Relaxed structures: amorphous Si59.5Al40.5 oxynitride with 22% N

A learned potential made each cell by melting and quenching, and set its density. DFT then relaxed only the atoms.

A cell of the glass (Al13N11O39Si18), relaxed in r2SCAN:
81
Lattice="10.0334 0 0 0 10.0334 0 0 0 10.0334" pbc="T T T"
O 3.067 1.386 0.022
Al 7.357 2.278 0.015
Si 4.961 8.255 0.062
O 5.461 2.517 0.211
O 5.326 9.944 0.25
O 2.405 5.545 0.41
O 0.64 1.221 0.479
O 3.539 8.223 0.792
N 6.269 7.809 1.027
O 5.773 5.098 1.137
Si 9.271 7.61 1.208
Al 2.352 7.176 1.333
Si 9.057 4.43 1.412
N 8.483 6.115 1.499
Al 9.33 0.538 1.603
Al 4.984 3.645 1.574
O 0.777 7.797 1.587
N 7.59 1.278 1.67
Si 6.686 6.312 1.739
Al 6.586 9.523 1.78
N 0.652 3.95 1.853
O 8.555 8.977 1.869
Al 1.653 2.192 2.021
Si 2.144 4.761 1.964
N 3.226 3.446 2.193
O 7.936 3.812 2.43
N 2.551 6.14 2.845
O 3.028 1.085 2.885
O 0.268 1.271 2.893
Si 7.362 2.423 3.004
O 5.688 2.714 3.05
O 5.377 9.778 3.09
O 6.386 6.376 3.324
Si 3.887 9.93 3.678
Al 3.985 2.535 3.825
O 3.117 8.542 3.947
Si 2.35 7.097 4.194
Si 9.689 1.228 4.466
N 8.243 2.201 4.474
O 0.833 7.315 4.615
O 9.325 9.738 4.701
Al 6.753 6.165 4.946
O 3.939 0.904 5.068
O 4.042 3.779 5.058
O 0.839 1.771 5.383
O 7.866 7.559 5.433
Al 9.602 8.191 5.37
O 7.286 4.646 5.484
O 3.167 6.372 5.513
Si 7.821 3.182 5.894
Si 3.155 4.732 5.964
O 1.676 4.213 6.071
O 5.575 7.123 6.142
O 6.516 2.37 6.456
O 6.52 9.73 6.506
Si 6.793 8.158 6.582
Al 3.296 0.647 6.74
Al 0.827 2.856 6.773
O 2.768 8.964 6.766
N 9.07 3.244 7.066
Al 3.972 7.045 7.195
N 10.025 8.184 7.157
Si 6.292 1.079 7.382
O 3.68 5.095 7.527
Si 1.549 8.396 7.731
O 1.828 1.522 7.751
N 4.653 1.081 7.904
O 7.431 7.739 7.974
O 2.221 6.95 8.116
Si 8.983 7.389 8.243
O 9.147 5.783 8.257
Si 9.321 4.176 8.473
O 0.977 4.019 8.553
O 4.783 7.809 8.557
O 7.243 1.192 8.691
Al 2.223 5.264 8.688
O 1.613 9.347 9.052
Si 1.707 0.887 9.298
Si 4.628 1.228 9.577
O 9.279 8.007 9.677
N 8.58 3.662 9.925

A cell of the glass (Al13N11O39Si18), relaxed in r2SCAN:
81
Lattice="10.0334 0 0 0 10.0334 0 0 0 10.0334" pbc="T T T"
O 9.579 4.826 0.106
Si 0.529 7.502 0.097
N 1.774 6.271 0.227
O 6.802 7.106 0.285
Si 3.468 6.678 0.385
O 0.511 1.129 0.901
O 1.702 3.586 1.009
O 5.036 2.772 1.44
O 8.073 3.244 1.414
Al 7.766 7.949 1.393
O 8.233 9.58 1.415
O 9.724 7.374 1.592
N 4.019 7.062 1.918
Al 1.085 2.337 2.103
Al 9.5 0.338 2.207
O 6.015 4.77 2.785
Al 5.531 6.413 2.832
Si 5.516 3.253 2.919
O 6.934 7.456 2.903
Si 8.354 2.918 3.018
N 9.638 1.896 3.143
N 0.672 9.308 3.13
Si 0.317 7.664 3.15
O 2.415 1.414 3.446
O 1.69 6.808 3.368
Si 3.216 7.372 3.356
N 6.82 2.317 3.665
O 4.227 3.257 3.934
O 8.939 4.244 3.919
O 3.188 8.912 3.907
O 1.544 3.588 3.987
Si 1.926 9.926 4.019
O 9.247 7.272 4.213
O 4.327 6.58 4.303
O 7.303 9.616 4.333
Si 2.852 2.702 4.481
Al 7.661 7.912 4.519
Si 6.683 0.973 4.774
Si 0.212 4.057 4.852
O 5.204 0.758 5.401
O 6.627 6.646 5.385
O 1.626 0.216 5.591
O 0.818 5.306 5.637
Al 4.741 6.485 6.084
O 7.682 1.228 6.248
N 2.832 2.52 6.206
O 9.805 3.082 6.187
O 6.986 4.065 6.25
O 8.496 8.577 6.508
Si 7.204 5.633 6.55
O 4.209 8.062 6.594
N 3.41 5.271 6.719
Al 4.888 9.686 6.726
Al 8.041 2.867 6.839
Si 2.199 1.046 6.87
Si 1.77 5.749 6.87
O 8.673 5.917 7.033
N 1.396 7.319 7.253
Si 7.858 9.837 7.337
Si 3.221 3.742 7.433
Al 9.549 7.404 7.389
O 3.298 0.035 7.566
O 5.949 6.049 7.564
O 6.317 9.61 7.68
Si 0.341 2.95 7.837
Al 2.882 8.244 7.872
N 1.113 1.476 8.062
N 1.507 4.258 8.184
O 8.829 0.135 8.538
N 8.801 3.008 8.514
O 4.208 3.134 8.538
O 9.343 7.357 9.123
O 3.814 7.704 9.236
Al 6.034 6.043 9.309
Al 0.334 0.376 9.359
O 6.736 4.335 9.585
O 1.245 8.908 9.715
Si 8.299 3.819 9.941
Al 5.022 3.655 10.003
Si 1.17 4.702 10.013
O 4.467 5.375 9.987

A cell of the glass (Al11N11O38Si19), relaxed in r2SCAN:
79
Lattice="9.9961 0 0 0 9.9961 0 0 0 9.9961" pbc="T T T"
Al 8.403 9.868 0.221
Si 3.378 1.476 0.389
N 4.284 5.456 0.353
O 0.1 9.209 0.38
Al 0.831 2.973 0.812
Al 5.365 9.019 0.905
N 1.816 1.398 1.032
O 1.857 4.354 0.962
N 6.773 0.186 1.09
Si 6.314 1.806 1.163
Si 0.772 0.142 1.481
O 8.801 6.876 1.623
O 9.264 0.943 1.745
O 4.619 1.789 1.802
Si 4.727 5.974 1.845
O 5.709 7.359 1.776
N 7.231 2.725 2.334
O 9.943 3.177 2.413
O 5.597 4.792 2.477
O 4.603 9.403 2.654
Si 8.725 2.08 2.806
O 1.203 9.43 2.882
N 3.729 6.662 3.034
Si 9.053 6.382 3.112
Si 4.496 0.908 3.273
Si 6.805 4.135 3.256
Al 5.015 7.885 3.405
Al 0.998 4.137 3.541
O 8.051 5.12 3.462
O 0.527 5.81 3.491
O 2.741 4.243 3.72
O 3.026 1.005 3.917
Si 3.142 5.681 4.192
O 8.661 7.582 4.176
Si 1.918 9.852 4.275
N 5.648 1.267 4.439
N 8.59 1.529 4.435
O 6.066 7.845 4.717
O 6.235 3.878 4.757
O 0.724 3.105 4.869
O 2.586 8.556 4.978
Si 7.178 0.942 5.279
Si 7.546 7.792 5.31
O 0.903 0.468 5.352
Si 0.017 1.824 5.421
Si 5.506 2.66 5.587
N 3.36 6.137 5.758
O 7.718 9.405 5.951
O 4.204 3.268 6.271
Si 2.632 7.597 6.308
N 6.652 1.897 6.574
O 7.689 6.806 6.567
O 1.211 7.133 6.922
O 9.678 2.083 6.971
Al 3.852 4.831 6.995
O 0.202 4.713 7.131
O 3.355 8.439 7.482
Al 7.251 5.454 7.585
O 5.7 9.553 7.591
O 5.448 5.383 7.655
O 7.936 3.82 7.84
Al 7.396 9.403 7.835
Si 9.56 3.434 7.855
Si 1.061 5.856 7.955
Al 7.079 2.252 8.294
N 2.56 5.091 8.304
Si 4.449 9.094 8.466
O 8.063 0.833 8.679
O 0.126 6.293 9.166
O 8.024 8.417 9.15
O 7.264 5.976 9.293
Al 5.5 6.192 9.256
O 9.909 3.084 9.364
O 5.14 7.905 9.393
O 3.487 2.88 9.584
N 4.047 0.056 9.807
O 6.229 2.591 9.763
Si 3.011 4.475 9.831
Al 8.697 6.927 9.888

A cell of the glass (Al13N11O39Si18), relaxed in r2SCAN:
81
Lattice="10.0334 0 0 0 10.0334 0 0 0 10.0334" pbc="T T T"
O 7.032 4.987 0.39
Al 2.852 10.026 0.374
Al 0.875 4.833 0.543
O 3.159 1.689 0.714
Si 3.872 5.698 0.658
O 4.659 4.253 0.772
O 7.152 7.69 0.795
Si 7.492 1.209 1.504
Si 6.118 4.144 1.542
O 1.331 3.561 1.604
O 3.203 8.86 1.563
O 9.137 1.43 1.682
O 0.062 5.733 1.828
O 10.03 8.879 1.778
Si 2.62 2.558 1.95
N 6.598 2.549 2.229
N 3.463 6.256 2.231
Si 6.944 8.265 2.309
Al 9.812 7.347 2.511
N 7.554 9.846 2.517
Si 9.325 0.054 2.612
Si 3.791 7.921 2.72
O 6.118 5.184 2.789
O 5.429 8.102 2.817
O 2.043 1.381 2.893
O 3.521 3.551 2.908
O 8.067 7.339 3.084
Al 0.353 4.551 3.253
Si 3.214 5.087 3.499
O 0.168 2.933 3.931
O 1.738 5.127 4.042
Si 6.588 2.242 4.082
N 0.068 0.227 4.158
Si 1.076 1.596 4.156
O 0.211 7.379 4.207
O 3.183 8.282 4.18
O 9.023 4.994 4.414
Si 5.88 5.264 4.403
O 8.041 2.04 4.72
Al 8.483 6.683 4.738
O 5.759 0.968 4.772
N 4.231 5.527 4.787
N 6.095 3.651 4.911
Al 8.956 3.416 5.245
O 6.807 6.318 5.175
Al 0.211 8.804 5.259
O 2.069 2.076 5.367
Al 3.158 8.473 5.881
O 8.777 7.957 6.027
Si 5.623 0.686 6.393
Si 3.87 5.507 6.476
O 4.089 10.005 6.459
O 0.17 3.272 6.6
Si 6.178 3.616 6.613
Si 1.845 3.05 6.672
N 1.455 9.173 6.69
O 7.795 3.889 6.934
N 2.421 4.662 6.916
O 5.662 2.157 7.136
N 3.669 7.127 7.055
O 5.188 4.765 7.184
N 6.808 9.856 7.349
Al 7.743 8.229 7.397
Al 2.683 0.37 7.692
O 2.301 2.052 7.848
Al 9.156 3.459 8.023
Al 1.576 5.68 8.196
Si 0.646 8.801 8.228
O 8.752 1.855 8.44
O 7.174 6.921 8.38
O 9.014 9.229 8.402
O 0.747 7.209 8.45
Si 7.863 0.545 8.555
Al 4.3 7.868 8.569
O 3.806 9.509 8.93
O 0.18 4.569 8.965
O 1.44 9.815 9.229
Si 6.599 6.514 9.843
N 4.89 6.709 9.801
O 2.402 5.509 9.859
O 7.114 0.748 10.005

A cell of the glass (Al13N11O39Si18), relaxed in r2SCAN:
81
Lattice="10.0334 0 0 0 10.0334 0 0 0 10.0334" pbc="T T T"
N 9.575 2.987 0.112
N 0.451 8.076 0.129
Si 7.465 6.178 0.641
Si 0.434 6.451 0.766
O 3.575 7.132 0.8
O 6.901 2.006 0.959
Al 7.689 0.323 1.144
N 9.491 0.534 1.243
O 4.199 1.941 1.329
O 8.918 6.367 1.491
Si 0.473 9.231 1.488
Si 9.953 2.179 1.575
O 6.344 6.502 1.748
O 5.571 4.105 1.846
Si 5.643 2.534 1.902
O 2.027 9.799 1.902
O 1.458 2.368 2.026
O 1.394 6.088 1.993
Al 2.786 1.337 2.295
Al 2.944 6.793 2.39
O 7.142 9.36 2.468
O 9.042 2.815 2.76
Si 5.575 5.459 2.752
N 0.296 8.4 2.949
O 4.082 5.785 3.139
O 5.879 2.081 3.423
Al 9.299 7.011 3.394
Al 1.733 9.316 3.771
O 3.128 0.83 3.935
O 3.014 8.028 3.969
Al 9.275 3.788 4.15
O 6.443 5.385 4.07
Si 7.036 9.194 4.064
O 9.286 5.506 4.167
O 5.554 8.654 4.446
O 8.139 8.081 4.735
O 7.404 0.566 4.795
Si 6.644 2.022 4.872
Si 4.189 8.156 5.163
O 0.97 9.888 5.234
N 7.8 3.27 5.31
O 0.389 3.186 5.394
Al 3.706 1.206 5.577
Al 7.037 5.014 5.608
O 4.434 6.83 6.035
N 5.404 1.916 6.066
O 3.734 9.443 6.178
Si 1.708 3.431 6.424
N 2.723 4.696 6.407
O 2.453 1.99 6.49
Si 8.218 7.761 6.484
O 7.812 6.224 6.588
Si 0.301 9.781 6.639
Al 9.038 2.745 6.704
O 5.615 4.534 6.706
O 9.195 0.912 6.941
Si 4.082 5.441 6.898
N 9.789 8.198 7.128
N 7.142 8.879 7.235
Si 5.806 2.959 7.393
O 0.44 3.495 7.686
Al 7.604 0.589 7.793
Al 3.161 9.469 7.929
N 7.449 2.504 7.959
O 1.291 9.865 7.971
N 2.53 7.791 8.342
O 4.261 5.788 8.497
Si 0.919 8.231 8.504
O 4.971 3.026 8.736
Si 6.597 8.473 8.793
O 3.684 0.653 8.947
O 5.008 8.253 8.922
Si 0.767 3.78 9.323
Si 3.786 7.139 9.259
Al 3.648 2.247 9.504
O 2.258 3.266 9.529
O 7.136 9.924 9.487
O 0.599 5.423 9.551
O 7.44 7.344 9.559
Al 7.794 3.141 9.735
O 7.38 4.787 9.941

A cell of the glass (Al12N10O39Si18), relaxed in r2SCAN:
79
Lattice="9.9679 0 0 0 9.9679 0 0 0 9.9679" pbc="T T T"
N 3.986 1.908 0.082
N 9.406 9.599 0.265
Si 7.452 3.793 0.404
Si 2.798 0.814 0.532
O 1.241 1.459 0.455
O 5.83 9.626 0.572
O 8.86 3.077 0.736
Al 5.546 1.459 0.931
Al 9.507 1.55 1.114
O 0.178 5.726 1.095
O 5.215 6.913 1.081
Si 5.038 5.326 1.228
N 8.027 7.791 1.308
N 6.566 4.574 1.624
Al 6.206 8.145 1.686
Si 9.061 9.1 2.022
O 3.092 0.357 2.094
Al 9.145 6.493 2.25
O 3.809 5.14 2.315
N 8.767 0.706 2.537
O 5.701 1.923 2.557
N 9.801 8.066 3.168
O 6.16 8.567 3.327
O 2.112 2.352 3.499
Al 6.834 4.398 3.496
Si 2.948 0.966 3.597
O 8.393 5.528 3.623
O 7.96 2.996 3.732
Si 3.917 5.644 3.873
Si 8.339 1.462 4.044
O 5.547 5.568 4.119
Si 5.705 1.796 4.169
O 3.188 7.082 4.211
O 4.264 1.149 4.492
O 0.506 4.129 4.578
O 2.193 9.912 4.629
N 6.901 0.734 4.733
Si 1.967 3.437 4.736
Si 6.619 9.007 4.794
O 5.792 3.24 4.942
Si 9.543 8.027 4.86
O 9.539 1.245 5.05
N 3.257 4.462 4.969
Si 9.318 5.168 4.952
Al 2.306 8.178 5.222
O 0.116 6.547 5.299
O 8.028 8.33 5.276
Al 0.919 0.691 5.884
O 5.52 8.447 5.868
O 0.639 8.797 5.879
O 1.767 2.429 6.041
Al 4.791 4.291 6.02
O 8.334 4.873 6.214
O 4.988 5.885 6.745
O 3.067 7.912 6.836
Si 4.758 7.442 6.872
O 7.912 2.644 7.424
O 4.943 3.212 7.636
O 0.702 1.073 7.703
Al 1.203 2.847 7.689
Si 8.459 4.134 7.672
O 5.819 0.546 8.012
Al 6.372 2.152 8.006
O 0.091 4.209 8.074
O 2.488 3.539 8.541
N 4.759 8.012 8.502
Si 3.053 8.022 8.677
O 7.342 8.519 8.662
O 9.537 7.198 8.844
Si 5.891 9.194 8.888
O 7.652 4.703 8.985
Si 3.966 3.319 9.062
O 2.239 6.699 9.057
Al 0.819 0.119 9.159
Al 0.687 5.997 9.45
N 2.491 9.438 9.424
Si 8.56 8.173 9.641
O 6.578 2.446 9.809
O 4.532 4.62 9.817
